Relaxed point defects in Ca4Tb3PrAl4Te16 (P1)

Each is one defect in a periodic cell, named by the atoms that it adds and removes. Nearby atoms may have rearranged, and its site needn't be the most stable one. Unless it was free, the lattice is the bulk crystal's, which may come from another functional.

Te in place of one Ca atom (Al8Ca7Pr2Tb6Te33, charge -1, atomic moments summing to 0.6 μB), loosely relaxed in r2SCAN+rVV10:
56
Lattice="0.0499 8.9465 7.1657 -0.0376 -8.9561 7.1589 15.3975 0.0003 -0.0193" pbc="T T T"
Te 10.166 0.204 1.663
Te 2.554 0.19 1.788
Al 1.27 2.278 2.763
Tb 7.706 0.02 3.432
Ca 3.544 -2.256 3.479
Ca 11.802 2.219 3.566
Al 14.056 -2.249 4.307
Te 8.852 -2.225 5.188
Te 9.101 2.169 5.197
Te 12.853 -4.359 5.344
Te 5.206 -4.29 5.289
Te 5.207 -0.187 5.255
Te 12.768 -0.201 5.284
Te 1.24 -6.585 5.389
Te 1.087 -2.241 5.375
Te 1.235 2.21 5.384
Te 12.837 4.579 5.372
Te 5.844 3.802 6.027
Al 6.468 -2.232 6.328
Al 6.455 7.157 6.294
Tb 15.392 4.554 7.053
Pr 3.806 -6.545 7.167
Tb 15.316 -4.413 7.178
Ca 11.368 -2.284 7.158
Ca 15.244 -0.029 7.204
Pr 3.69 1.802 7.239
Ca 11.514 6.734 7.228
Al 9.052 2.202 7.809
Al 8.964 -6.61 7.852
Te 10.204 4.315 8.845
Te 14.233 -6.718 8.873
Te 6.518 -6.608 8.935
Te 13.937 -2.305 8.896
Te 6.514 -2.163 8.922
Te 10.299 0.171 8.863
Te 6.592 2.158 8.911
Te 14.258 2.373 8.917
Te 2.576 4.278 8.859
Te 14.163 6.705 8.88
Te 6.311 6.759 8.888
Te 10.145 -4.583 8.984
Te 2.404 -4.49 9.051
Te 2.363 -0.036 9.244
Al 1.259 2.223 9.947
Tb 7.735 4.496 10.599
Tb 7.867 0.008 10.684
Tb 7.603 -4.388 10.803
Ca 11.791 2.241 10.764
Al 14.04 -2.274 11.497
Te 4.726 -3.094 11.816
Te 1.09 -2.304 12.409
Te 5.398 0.375 12.449
Te 9.071 2.344 12.394
Te 8.853 -2.192 12.546
Te 12.785 -0.182 12.45
Ca 15.388 -0.037 14.187

Te in place of one Pr atom (Al8Ca8PrTb6Te33, charge -1), loosely relaxed in r2SCAN+rVV10:
56
Lattice="0.0499 8.9465 7.1657 -0.0376 -8.9561 7.1589 15.3975 0.0003 -0.0193" pbc="T T T"
Te 2.53 0.209 1.817
Te 6.411 -2.236 1.943
Te 10.171 0.122 1.876
Te 6.583 2.243 1.871
Al 1.129 2.28 2.709
Ca 3.677 -2.214 3.521
Tb 7.837 -4.51 3.608
Ca 11.83 2.201 3.641
Tb 7.703 0.01 3.71
Tb 7.741 4.452 3.704
Al 14.033 -2.277 4.237
Te 1.096 -2.272 5.232
Te 0.899 2.28 5.22
Te 12.88 -4.381 5.321
Te 12.702 -0.289 5.261
Te 12.725 4.721 5.276
Te 9.042 -6.728 5.396
Te 5.233 -4.306 5.381
Te 9.08 2.225 5.39
Te 8.836 -2.23 5.458
Te 5.152 -0.137 5.477
Te 5.174 4.618 5.454
Te 8.883 6.671 5.468
Al 6.41 -2.219 6.488
Al 6.455 6.674 6.493
Tb 15.247 4.457 6.93
Ca 15.279 0.021 6.983
Pr 3.96 -6.718 7.081
Tb -0.016 -4.434 7.072
Ca 11.45 -2.332 7.236
Te 3.904 2.26 7.241
Ca 11.493 6.803 7.257
Al 9.013 -6.722 7.995
Al 9.18 2.226 8.033
Te 14.132 -6.661 8.697
Te 2.526 4.318 8.737
Te 14.14 -2.255 8.82
Te 2.559 0.246 8.823
Te 14.192 6.675 8.819
Te 2.478 -4.596 8.913
Te 14.255 2.299 8.898
Te 10.167 -4.624 9.033
Te 10.346 0.076 8.975
Te 10.361 4.367 8.981
Te 6.424 -2.253 9.105
Te 6.807 2.225 9.102
Al 1.258 2.288 9.886
Ca 3.687 -2.217 10.685
Tb 7.875 0.005 10.77
Ca 11.794 2.208 10.811
Al 14.036 -2.215 11.405
Te 1.095 -2.303 12.396
Te 12.857 -0.152 12.464
Te 1.398 2.282 12.482
Te 5.271 -0.171 12.552
Ca 0.027 -0.024 14.228

Te in place of one Pr atom (Al8Ca8PrTb6Te33, charge -3), loosely relaxed in r2SCAN+rVV10:
56
Lattice="0.0499 8.9465 7.1657 -0.0376 -8.9561 7.1589 15.3975 0.0003 -0.0193" pbc="T T T"
Ca 15.388 0.009 0.004
Te 10.244 0.172 1.694
Te 2.561 0.253 1.868
Al 1.265 2.338 2.938
Ca 3.633 -2.261 3.486
Tb 7.766 -0.041 3.503
Ca 11.802 2.21 3.642
Tb 7.73 4.503 3.616
Al 14.049 -2.226 4.287
Te 8.932 -2.327 5.177
Te 5.314 -0.165 5.239
Te 9.061 2.211 5.246
Te 5.254 -4.349 5.311
Te 1.076 -2.293 5.288
Te 12.953 4.615 5.348
Te 5.213 4.694 5.283
Te 12.838 -4.325 5.373
Te 12.919 -0.136 5.371
Te 1.234 6.642 5.411
Te 1.57 2.345 5.454
Te 1.161 -6.46 5.553
Al 6.52 -2.228 6.257
Al 6.452 6.726 6.274
Pr 3.859 -6.641 7.113
Tb 0.138 4.449 7.136
Ca 11.513 6.728 7.149
Ca 11.402 -2.214 7.17
Ca 0.244 0.058 7.194
Tb 15.288 -4.293 7.253
Al 9.025 -6.674 7.849
Te 3.408 -0.207 7.848
Al 9.024 2.251 7.872
Te 6.56 2.223 8.772
Te 6.58 -6.696 8.91
Te 10.232 -4.635 8.93
Te 6.666 -2.276 8.885
Te 13.978 -2.149 8.911
Te 10.302 0.194 8.886
Te 14.207 2.416 8.9
Te 2.676 4.299 8.882
Te 10.262 4.345 8.865
Te 6.421 6.736 8.91
Te 14.11 6.69 8.862
Te 14.248 -6.624 8.956
Te 2.475 -4.514 8.982
Te 1.739 0.115 10
Al 1.157 2.644 10.094
Ca 3.865 -2.059 10.442
Tb 7.719 4.412 10.527
Tb 7.766 0.077 10.584
Ca 11.79 2.253 10.792
Al 14.163 -2.243 11.512
Te 8.879 -2.17 12.447
Te 9.04 2.274 12.393
Te 12.895 -0.146 12.472
Te 5.297 -0.022 12.469

Te in place of one Pr atom (Al8Ca8PrTb6Te33, charge -5), relaxed in r2SCAN+rVV10:
56
Lattice="0.0499 8.9465 7.1657 -0.0376 -8.9561 7.1589 15.3975 0.0003 -0.0193" pbc="T T T"
Ca 15.393 0.001 0.033
Te 13.954 -2.192 1.749
Te 10.201 0.143 1.79
Te 6.591 2.231 1.93
Te 2.524 0.194 1.961
Al 1.252 2.302 2.949
Ca 3.793 -2.335 3.539
Tb 7.722 -0.146 3.683
Ca 11.682 2.215 3.675
Tb 7.728 4.589 3.687
Al 14.104 -2.257 4.342
Te 8.974 -2.497 5.187
Te 5.28 -4.567 5.253
Te 12.935 -4.426 5.33
Te 12.815 -0.214 5.337
Te 1.131 -2.229 5.407
Te 5.302 -0.398 5.36
Te 9.01 2.217 5.367
Te 12.874 4.64 5.365
Te 5.3 4.864 5.358
Te 1.171 6.637 5.422
Te 1.285 -6.652 5.525
Te 1.235 2.311 5.52
Al 6.557 -2.461 6.238
Al 6.586 6.905 6.243
Te 4.051 2.244 6.902
Ca 11.406 -2.367 7.141
Ca 11.439 6.817 7.137
Pr 3.953 -6.706 7.211
Tb 15.368 -4.422 7.187
Ca 15.336 0.009 7.22
Tb 15.348 4.519 7.248
Al 8.952 -6.724 7.897
Al 9.006 2.214 8.089
Te 6.389 2.223 8.597
Te 10.327 0.038 8.813
Te 10.348 4.38 8.807
Te 6.451 -2.283 8.897
Te 13.989 -2.306 8.909
Te 6.507 6.726 8.9
Te 14.222 -6.643 8.983
Te 10.178 -4.642 8.952
Te 2.476 -4.549 9.046
Te 14.19 2.295 9.003
Te 2.221 4.51 9.195
Te 2.211 0.025 9.287
Al 1.231 2.261 10.046
Tb 7.757 0.217 10.42
Tb 7.782 4.212 10.418
Ca 3.788 -2.089 10.727
Ca 11.61 2.195 10.712
Al 14.116 -2.241 11.508
Te 8.966 -2.036 12.354
Te 5.318 0.095 12.443
Te 8.983 2.21 12.409
Te 12.919 -0.11 12.459

Te in place of one Pr atom (Al8Ca8PrTb6Te33, charge -2, atomic moments summing to 0.6 μB), loosely relaxed in r2SCAN+rVV10:
56
Lattice="0.0499 8.9465 7.1657 -0.0376 -8.9561 7.1589 15.3975 0.0003 -0.0193" pbc="T T T"
Te 10.262 0.191 1.711
Te 6.391 -2.189 1.781
Te 2.562 0.247 1.852
Al 1.277 2.319 2.929
Ca 3.656 -2.24 3.471
Tb 7.806 -0.028 3.52
Ca 11.797 2.257 3.629
Tb 7.74 4.511 3.64
Al 14.028 -2.217 4.275
Te 8.93 -2.319 5.22
Te 5.237 -4.314 5.334
Te 1.078 -2.292 5.277
Te 5.323 -0.133 5.273
Te 12.853 -0.146 5.328
Te 9.071 2.223 5.266
Te 12.959 4.641 5.336
Te 12.859 -4.326 5.372
Te 5.246 4.639 5.358
Te 1.228 6.689 5.375
Te 1.207 -6.507 5.489
Te 1.564 2.368 5.453
Al 6.523 -2.215 6.295
Al 6.475 6.7 6.313
Pr 3.916 -6.675 7.096
Ca 0.086 0.135 7.093
Tb 0.132 4.491 7.108
Ca 15.348 -8.932 7.153
Tb 15.308 -4.335 7.228
Ca 11.425 -2.217 7.198
Ca 11.511 6.735 7.166
Te 3.212 -0.498 7.663
Al 9.023 -6.665 7.866
Al 9.001 2.246 7.89
Te 6.535 2.227 8.809
Te 2.669 4.337 8.848
Te 6.583 -6.69 8.936
Te 10.218 -4.608 8.935
Te 6.606 -2.256 8.926
Te 14.068 -2.124 8.884
Te 10.285 0.188 8.899
Te 14.207 2.419 8.888
Te 10.249 4.342 8.876
Te 14.127 6.698 8.856
Te 14.257 -6.621 8.952
Te 2.487 -4.556 8.954
Te 1.976 0.182 9.963
Al 1.139 2.695 10.045
Ca 3.849 -2.205 10.548
Tb 7.764 0.076 10.613
Tb 7.72 4.422 10.564
Ca 11.765 2.256 10.798
Al 14.149 -2.215 11.491
Te 9.028 2.277 12.415
Te 8.888 -2.164 12.471
Te 5.28 -0.082 12.483
Te 12.892 -0.133 12.471

Te in place of one Tb atom (Al8Ca8Pr2Tb5Te33, charge -1), relaxed in r2SCAN+rVV10:
56
Lattice="0.0499 8.9465 7.1657 -0.0376 -8.9561 7.1589 15.3975 0.0003 -0.0193" pbc="T T T"
Te 10.088 0.24 1.731
Te 2.509 0.197 1.785
Te 6.449 -2.182 1.946
Al 1.278 2.28 2.782
Ca 3.639 -2.143 3.475
Tb 7.747 -4.515 3.636
Te 7.853 0.033 3.564
Ca 11.78 2.161 3.674
Al 14.053 -2.271 4.322
Te 5.04 -4.318 5.211
Te 8.993 2.243 5.236
Te 12.844 -4.383 5.347
Te 1.115 -2.302 5.311
Te 12.827 -0.209 5.342
Te 1.248 -6.672 5.377
Te 5.368 -0.25 5.398
Te 1.307 2.279 5.383
Te 12.876 4.575 5.4
Te 5.277 4.68 5.441
Te 1.118 6.683 5.355
Te 8.895 6.721 5.374
Te 8.838 -2.827 5.757
Al 6.415 -2.441 6.471
Al 6.522 6.755 6.506
Pr 4.021 2.163 6.971
Pr 3.939 -6.684 7.058
Tb 15.326 -4.443 7.111
Ca 15.393 -0.03 7.123
Tb 15.387 4.51 7.145
Ca 11.443 -2.266 7.244
Ca 11.436 6.696 7.263
Al 8.992 -6.524 7.836
Al 8.979 2.176 7.862
Te 6.529 -6.188 8.601
Te 14.223 -6.641 8.935
Te 2.48 -4.568 8.936
Te 14.1 -2.269 8.898
Te 10.185 0.108 8.902
Te 14.329 2.277 8.932
Te 10.194 4.269 8.876
Te 2.6 4.351 8.872
Te 14.1 6.681 8.894
Te 2.601 0.191 8.982
Te 6.558 2.235 8.966
Te 10.321 -4.623 9.068
Te 6.267 -2.165 9.077
Al 1.348 2.289 9.947
Tb 7.708 -4.402 10.668
Tb 7.736 -0.02 10.717
Ca 11.787 2.19 10.729
Ca 3.612 -2.223 10.753
Al 14.029 -2.282 11.492
Te 9.111 2.124 12.401
Te 12.766 -0.217 12.481
Te 5.235 -0.163 12.562
Ca 15.318 0.003 14.274

Te in place of one Tb atom (Al8Ca8Pr2Tb5Te33, charge -3), relaxed in r2SCAN+rVV10:
56
Lattice="0.0499 8.9465 7.1657 -0.0376 -8.9561 7.1589 15.3975 0.0003 -0.0193" pbc="T T T"
Te 2.577 0.204 1.815
Te 6.373 -2.151 1.929
Te 10.084 0.146 1.9
Al 1.344 2.314 2.792
Ca 3.634 -2.297 3.443
Ca 11.78 2.288 3.499
Tb 7.777 -4.449 3.569
Tb 7.469 0.34 3.704
Al 14.079 -2.234 4.248
Te 7.021 3.265 5.151
Te 1.273 -6.637 5.337
Te 5.211 -4.347 5.291
Te 12.869 -4.326 5.302
Te 1.119 -2.262 5.284
Te 8.747 -2.171 5.307
Te 12.845 -0.178 5.264
Te 12.87 4.645 5.344
Te 4.997 -0.348 5.432
Te 1.46 2.319 5.377
Te 4.693 5.137 5.495
Te 8.788 6.63 5.507
Te 9.466 1.74 5.581
Al 6.406 -2.304 6.515
Al 6.411 6.893 6.481
Pr 4.399 2.399 6.887
Tb 15.417 4.543 7.028
Pr 3.984 -6.688 7.07
Tb 15.33 -4.413 7.087
Ca 15.4 0.045 7.053
Ca 11.341 -2.3 7.172
Ca 11.36 6.798 7.235
Al 9.075 -6.661 7.881
Al 9.165 2.068 8.124
Te 6.57 -6.763 8.639
Te 14.063 -2.209 8.824
Te 2.641 0.355 8.797
Te 2.581 4.363 8.826
Te 14.118 6.696 8.818
Te 14.306 -6.654 8.904
Te 10.242 -4.629 8.91
Te 2.481 -4.528 8.872
Te 14.306 2.339 8.876
Te 10.301 4.282 8.952
Te 6.465 -2.408 9.063
Te 6.694 2.115 9.095
Te 10.37 -0.015 9.153
Al 1.329 2.32 9.896
Ca 3.664 -2.015 10.405
Tb 7.818 -0.24 10.803
Ca 11.818 2.211 10.819
Al 14.035 -2.223 11.43
Te 1.109 -2.242 12.361
Te 5.178 -0.04 12.395
Te 9.083 2.2 12.407
Te 12.854 -0.159 12.518
Ca 0.036 -0.008 14.264

Te in place of one Tb atom (Al8Ca8Pr2Tb5Te33, charge -5), loosely relaxed in r2SCAN+rVV10:
56
Lattice="0.0499 8.9465 7.1657 -0.0376 -8.9561 7.1589 15.3975 0.0003 -0.0193" pbc="T T T"
Ca 15.352 0.051 0.058
Te 10.448 0.244 1.671
Te 2.586 0.304 1.838
Te 14.321 2.382 1.916
Al 1.367 2.393 2.858
Te 7.01 -1.148 3.325
Tb 7.589 -4.143 3.512
Ca 3.994 -1.933 3.545
Ca 11.639 2.131 3.774
Al 14.12 -2.241 4.348
Te 5.064 4.479 4.704
Te 1.165 -2.265 5.322
Te 8.864 2.154 5.31
Te 12.898 -4.351 5.375
Te 5.117 -4.192 5.379
Te 12.936 -0.172 5.393
Te 12.898 4.668 5.361
Te 1.258 -6.657 5.52
Te 1.416 2.422 5.468
Te 8.797 6.534 5.452
Te 9.046 -2.842 5.806
Al 6.649 -1.834 5.883
Te 4.665 -0.123 6.05
Al 6.239 6.399 6.101
Pr 4.158 -6.644 7.041
Tb 15.358 -4.409 7.148
Ca 0.122 0.061 7.135
Tb 15.372 4.566 7.155
Ca 11.41 6.786 7.232
Ca 11.5 -2.224 7.31
Pr 4.164 2.7 7.276
Al 9.183 -6.708 7.815
Al 9.03 2.328 7.861
Te 5.576 5.425 8.347
Te 6.717 -6.693 8.755
Te 2.541 -4.526 8.84
Te 6.542 -2.221 8.911
Te 14.207 -2.187 8.916
Te 10.301 0.213 8.884
Te 14.138 2.302 8.873
Te 14.067 6.724 8.911
Te 10.416 -4.677 9.042
Te 10.199 4.41 8.959
Te 2.51 0.497 9.1
Te 6.699 2.076 9.144
Te 2.239 4.513 9.189
Al 1.054 2.379 10.102
Ca 3.749 -2.044 10.398
Tb 7.792 -4.559 10.558
Tb 7.873 -0.2 10.707
Ca 11.667 2.274 10.803
Al 14.15 -2.211 11.511
Te 8.982 2.21 12.371
Te 1.2 -2.221 12.529
Te 5.238 -0.222 12.488
Te 12.882 -0.149 12.465

Te in place of one Tb atom (Al8Ca8Pr2Tb5Te33, charge -2, atomic moments summing to 0.6 μB), relaxed in r2SCAN+rVV10:
56
Lattice="0.0499 8.9465 7.1657 -0.0376 -8.9561 7.1589 15.3975 0.0003 -0.0193" pbc="T T T"
Te 10.154 0.09 1.844
Te 2.574 0.212 1.835
Te 6.375 -2.279 1.92
Al 1.336 2.334 2.79
Ca 3.631 -2.277 3.493
Ca 11.791 2.252 3.513
Tb 7.609 -0.002 3.624
Al 14.06 -2.219 4.266
Te 6.754 3.446 4.844
Te 5.225 -4.368 5.306
Te 12.908 -4.354 5.306
Te 1.108 -2.217 5.295
Te 12.791 -0.191 5.299
Te 12.909 4.615 5.339
Te 1.307 -6.634 5.361
Te 8.797 -2.287 5.392
Te 5.112 -0.337 5.434
Te 9.251 1.91 5.412
Te 1.418 2.343 5.376
Te 8.807 6.594 5.44
Te 4.646 5.266 5.657
Al 6.499 6.977 6.493
Al 6.41 -2.341 6.553
Pr 4.29 2.402 6.844
Pr 3.953 -6.658 7.116
Tb 15.371 -4.392 7.095
Ca 15.364 0.073 7.065
Tb 15.421 4.573 7.072
Ca 11.401 -2.37 7.219
Ca 11.398 6.751 7.183
Al 9.078 -6.697 7.918
Al 9.125 2.109 8
Te 6.574 -6.873 8.811
Te 14.103 -2.209 8.84
Te 2.636 0.37 8.788
Te 14.112 6.72 8.835
Te 14.304 -6.617 8.901
Te 2.517 -4.5 8.925
Te 14.318 2.366 8.907
Te 10.287 4.273 8.919
Te 2.595 4.376 8.86
Te 10.202 -4.659 8.955
Te 10.349 0.041 9.016
Te 6.672 2.134 9
Te 6.442 -2.439 9.103
Al 1.339 2.333 9.916
Ca 3.663 -1.94 10.463
Tb 7.849 -0.233 10.722
Ca 11.801 2.204 10.803
Tb 7.849 4.425 10.754
Al 14.05 -2.232 11.438
Te 1.119 -2.214 12.394
Te 5.282 0.053 12.435
Te 9.074 2.151 12.437
Te 12.851 -0.168 12.492
Ca 0.016 0.017 14.279

Te in place of one Tb atom (Al8Ca8Pr2Tb5Te33, charge -4, atomic moments summing to 0.6 μB), loosely relaxed in r2SCAN+rVV10:
56
Lattice="0.0499 8.9465 7.1657 -0.0376 -8.9561 7.1589 15.3975 0.0003 -0.0193" pbc="T T T"
Ca 15.336 0.057 0.052
Te 10.443 0.236 1.67
Te 2.562 0.274 1.861
Te 14.335 2.4 1.906
Al 1.371 2.395 2.872
Tb 7.597 -4.287 3.509
Te 7.277 -1.298 3.452
Ca 3.99 -1.924 3.599
Ca 11.658 2.19 3.697
Al 14.128 -2.214 4.336
Te 5.069 4.495 4.756
Te 1.175 -2.252 5.321
Te 8.907 2.143 5.275
Te 12.894 4.671 5.347
Te 12.895 -4.322 5.364
Te 5.099 -4.222 5.388
Te 12.939 -0.13 5.355
Te 8.814 6.517 5.407
Te 1.259 -6.658 5.509
Te 1.441 2.435 5.479
Te 8.987 -2.716 5.754
Te 4.759 -0.01 5.908
Al 6.487 -1.966 6.105
Al 6.274 6.425 6.109
Pr 4.108 -6.69 7.077
Tb 15.366 -4.396 7.138
Ca 0.125 0.074 7.127
Tb 15.359 4.569 7.154
Ca 11.416 6.787 7.22
Ca 11.549 -2.171 7.275
Pr 4.155 2.759 7.316
Al 9.117 -6.762 7.818
Al 9.072 2.312 7.827
Te 5.604 5.546 8.404
Te 6.67 -6.788 8.806
Te 10.31 -4.64 8.917
Te 2.547 -4.53 8.85
Te 6.458 -2.245 8.926
Te 14.214 -2.177 8.909
Te 10.299 0.2 8.892
Te 14.161 2.3 8.882
Te 14.06 6.727 8.904
Te 10.204 4.4 8.953
Te 2.549 0.496 9.08
Te 6.714 2.035 9.069
Te 2.238 4.544 9.195
Al 1.088 2.377 10.087
Ca 3.674 -2.049 10.461
Tb 7.766 -4.608 10.564
Tb 7.864 -0.198 10.702
Ca 11.69 2.276 10.804
Al 14.134 -2.2 11.505
Te 8.974 2.202 12.371
Te 1.18 -2.212 12.535
Te 5.247 -0.213 12.481
Te 12.868 -0.139 12.462

Te in place of one Al atom (Al7Ca8Pr2Tb6Te33, charge +3), relaxed in r2SCAN+rVV10:
56
Lattice="0.0499 8.9465 7.1657 -0.0376 -8.9561 7.1589 15.3975 0.0003 -0.0193" pbc="T T T"
Ca 15.255 0.183 0.181
Te 13.952 -2.145 1.799
Te 6.403 -2.299 1.855
Te 10.23 0.098 1.857
Te 2.515 0.308 1.88
Al 1.352 2.462 2.814
Ca 3.701 -2.147 3.469
Tb 7.636 0.008 3.5
Tb 7.696 4.435 3.594
Ca 11.729 2.108 3.737
Al 14.124 -2.502 4.346
Te 1.191 -2.369 5.237
Te 8.746 -2.215 5.249
Te 12.814 -4.567 5.299
Te 5.204 -4.317 5.312
Te 8.985 2.171 5.293
Te 5.177 4.708 5.347
Te 1.187 -6.696 5.417
Te 5.182 -0.147 5.387
Te 1.438 2.626 5.397
Te 8.883 6.632 5.375
Te 1.227 6.86 5.518
Te 12.869 4.508 5.608
Te 12.951 -0.521 5.74
Al 6.382 -2.256 6.419
Al 6.471 6.728 6.434
Ca 0.445 0.153 6.912
Pr 3.909 -6.674 7.029
Tb 15.311 -4.416 7.027
Ca 11.039 -2.638 7.131
Pr 4.099 2.303 7.084
Tb 0.069 4.604 7.397
Ca 11.295 6.638 7.38
Al 9.033 -6.78 7.906
Al 8.988 2.091 7.891
Te 13.798 -1.782 8.207
Te 2.465 -4.429 8.817
Te 14.377 2.23 8.849
Te 6.553 -6.707 8.867
Te 10.186 -0.016 8.861
Te 10.23 4.173 8.883
Te 6.428 -2.269 9.018
Te 2.676 0.253 9.033
Te 6.591 2.161 9.026
Te 2.624 4.383 9.009
Te 14.222 -6.367 9.127
Te 10.228 -4.772 9.105
Al 1.341 2.287 9.987
Ca 3.715 -2.189 10.614
Ca 11.794 2.098 10.586
Tb 7.797 4.401 10.731
Tb 7.794 -0.074 10.754
Te 14.108 -2.358 11.365
Te 5.221 -0.152 12.53
Te 9.171 2.157 12.462
Te 12.722 -0.278 12.552

Te in place of one Al atom (Al7Ca8Pr2Tb6Te33, charge +2, atomic moments summing to 0.6 μB), relaxed in r2SCAN+rVV10:
56
Lattice="0.0499 8.9465 7.1657 -0.0376 -8.9561 7.1589 15.3975 0.0003 -0.0193" pbc="T T T"
Ca 15.287 0.132 0.123
Te 13.995 -2.18 1.767
Te 10.2 0.076 1.786
Te 6.367 -2.289 1.863
Te 2.532 0.271 1.868
Al 1.337 2.411 2.796
Ca 3.661 -2.165 3.505
Tb 7.681 -0.018 3.518
Tb 7.761 4.437 3.574
Ca 11.755 2.041 3.692
Al 14.063 -2.342 4.351
Te 12.831 -4.462 5.325
Te 5.176 -4.31 5.335
Te 1.138 -2.295 5.275
Te 8.771 -2.255 5.29
Te 9.003 2.171 5.284
Te 5.223 4.671 5.34
Te 1.222 -6.687 5.418
Te 5.205 -0.152 5.379
Te 1.413 2.551 5.383
Te 8.898 6.644 5.379
Te 12.842 -0.329 5.526
Te 1.303 6.815 5.545
Te 12.833 4.394 5.613
Al 6.394 -2.257 6.426
Al 6.483 6.702 6.436
Ca 0.223 0.162 6.942
Pr 3.921 -6.699 7.047
Tb 15.331 -4.406 7.05
Pr 4.048 2.276 7.084
Ca 11.176 -2.465 7.151
Tb 0.038 4.576 7.343
Ca 11.373 6.621 7.329
Al 9.026 -6.762 7.901
Al 9.002 2.126 7.885
Te 13.927 -1.938 8.486
Te 2.49 -4.47 8.844
Te 6.557 -6.714 8.904
Te 10.217 0.046 8.894
Te 14.344 2.262 8.912
Te 10.193 4.225 8.901
Te 10.257 -4.746 9.035
Te 6.426 -2.273 9.026
Te 2.603 0.209 8.989
Te 6.589 2.159 9.001
Te 2.6 4.373 8.996
Te 14.235 -6.442 9.055
Al 1.335 2.27 9.987
Ca 3.709 -2.194 10.635
Tb 7.797 -0.068 10.746
Ca 11.771 2.183 10.657
Tb 7.755 4.413 10.731
Te 14.119 -2.385 11.356
Te 5.244 -0.165 12.535
Te 12.738 -0.248 12.529
Te 9.115 2.18 12.455

Ca in place of one Te atom (Al8Ca9Pr2Tb6Te31, charge +2), relaxed in r2SCAN+rVV10:
56
Lattice="0.0499 8.9465 7.1657 -0.0376 -8.9561 7.1589 15.3975 0.0003 -0.0193" pbc="T T T"
Te 10.267 0.159 1.664
Te 2.651 0.147 1.812
Te 6.476 2.173 1.825
Te 14.329 2.152 1.832
Te 6.37 -2.267 1.861
Al 1.434 2.217 2.822
Ca 3.641 -2.276 3.532
Tb 7.763 -0.086 3.555
Tb 7.737 4.426 3.561
Ca 11.812 2.184 3.822
Al 14.138 -2.256 4.257
Te 8.998 2.167 5.249
Te 12.885 -4.427 5.328
Te 1.122 -2.381 5.341
Te 12.822 -0.3 5.307
Te 5.26 -0.183 5.338
Te 12.904 4.613 5.328
Te 1.146 6.6 5.292
Te 8.928 6.639 5.313
Te 1.12 -6.707 5.429
Te 5.226 -4.335 5.385
Te 8.882 -2.3 5.353
Te 1.298 2.148 5.394
Te 5.274 4.597 5.37
Al 6.469 -2.249 6.419
Al 6.527 6.659 6.424
Pr 3.854 -6.761 6.936
Tb 15.384 4.447 7.028
Ca 11.905 -6.738 7.076
Pr 3.947 2.196 7.085
Ca 11.541 6.663 7.088
Ca 15.358 -0.148 7.181
Ca 0.156 8.762 7.164
Tb 15.364 -4.389 7.279
Ca 11.461 -2.261 7.258
Al 8.777 -6.764 7.878
Al 8.965 2.218 7.854
Te 10.067 4.423 8.768
Te 14.084 6.599 8.847
Te 10.214 -4.757 8.889
Te 2.556 -4.63 8.938
Te 10.273 0.183 8.883
Te 14.354 2.207 8.898
Te 2.535 4.338 8.924
Te 6.401 -2.289 9.02
Te 14.015 -2.314 9.034
Te 2.586 0.149 9.015
Te 6.569 2.175 8.995
Al 1.333 2.243 9.985
Ca 11.757 2.471 10.388
Ca 3.65 -2.22 10.742
Tb 7.815 -0.094 10.66
Tb 7.738 4.46 10.718
Al 13.869 -1.853 11.731
Te 9.186 2.165 12.424
Te 5.351 -0.173 12.528

Ca in place of one Te atom (Al8Ca9Pr2Tb6Te31, charge +4), relaxed in r2SCAN+rVV10:
56
Lattice="0.0499 8.9465 7.1657 -0.0376 -8.9561 7.1589 15.3975 0.0003 -0.0193" pbc="T T T"
Ca 0.267 -0.155 0.223
Te 10.273 0.234 1.666
Te 6.45 2.208 1.845
Te 14.339 2.219 1.842
Te 6.367 -2.253 1.866
Te 2.763 0.25 1.917
Al 1.465 2.315 2.819
Ca 3.683 -2.257 3.533
Tb 7.734 -0.06 3.546
Tb 7.679 4.44 3.62
Ca 11.779 2.134 3.841
Al 14.099 -2.203 4.253
Te 1.117 -2.371 5.237
Te 12.863 -4.401 5.261
Te 8.85 -2.289 5.31
Te 5.256 -0.16 5.349
Te 8.98 2.168 5.267
Te 1.196 6.626 5.346
Te 8.909 6.656 5.341
Te 5.201 -4.291 5.42
Te 12.826 -0.278 5.393
Te 1.296 2.306 5.388
Te 5.21 4.646 5.392
Te 12.852 4.641 5.392
Al 6.468 -2.213 6.439
Al 6.498 6.687 6.441
Pr 3.904 -6.723 6.926
Tb 0.021 -4.463 7.096
Ca 0.086 -0.076 7.072
Pr 3.981 2.203 7.071
Ca 11.84 -6.522 7.167
Ca 11.317 -2.273 7.215
Tb 15.402 4.434 7.23
Ca 11.32 6.604 7.296
Al 8.743 -6.695 7.905
Al 8.9 2.134 7.86
Te 14.029 -2.28 8.818
Te 9.964 4.361 8.764
Te 14.004 6.669 8.825
Te 2.528 -4.548 8.863
Te 10.266 0.16 8.927
Te 14.338 2.144 8.913
Te 10.178 -4.694 8.979
Te 6.444 -2.267 9.031
Te 2.591 0.139 8.976
Te 6.527 2.151 9.026
Te 2.545 4.33 8.97
Al 1.342 2.204 9.973
Ca 11.705 2.514 10.36
Ca 3.72 -2.205 10.666
Tb 7.798 -0.072 10.706
Tb 7.669 4.451 10.741
Al 14.498 -3.004 11.169
Te 5.304 -0.168 12.533
Te 9.189 2.202 12.458
Te 1.173 2.114 12.581
